Relaxed structures: K3TeH

In K3TeH, a fraction x of the K atoms was replaced by Cs. Every composition used one cell of 10 atoms with 6 of these sites, and the atoms and the lattice relaxed.

K3TeH (Pm-3m), relaxed in PBEsol (Quantum ESPRESSO):
{"group": "Pm-3m", "cell": {"a": 5.264}, "sites": [["H", "1a", 0, 0, 0], ["K", "3d", 0, 0, 0.5], ["Te", "1b", 0.5, 0.5, 0.5]]}

CsK2TeH (P4/mmm), relaxed in PBEsol (Quantum ESPRESSO):
{"group": "P4/mmm", "cell": {"a": 5.419, "c": 5.646}, "sites": [["Cs", "1b", 0, 0, 0.5], ["H", "1a", 0, 0, 0], ["K", "2f", 0, 0.5, 0], ["Te", "1d", 0.5, 0.5, 0.5]]}

Cs2KTeH (P4/mmm), relaxed in PBEsol (Quantum ESPRESSO):
{"group": "P4/mmm", "cell": {"a": 5.755, "c": 5.457}, "sites": [["Cs", "2f", 0, 0.5, 0], ["H", "1a", 0, 0, 0], ["K", "1b", 0, 0, 0.5], ["Te", "1d", 0.5, 0.5, 0.5]]}

Cs3TeH (Pm-3m), relaxed in PBEsol (Quantum ESPRESSO):
{"group": "Pm-3m", "cell": {"a": 5.774}, "sites": [["Cs", "3d", 0, 0, 0.5], ["H", "1a", 0, 0, 0], ["Te", "1b", 0.5, 0.5, 0.5]]}
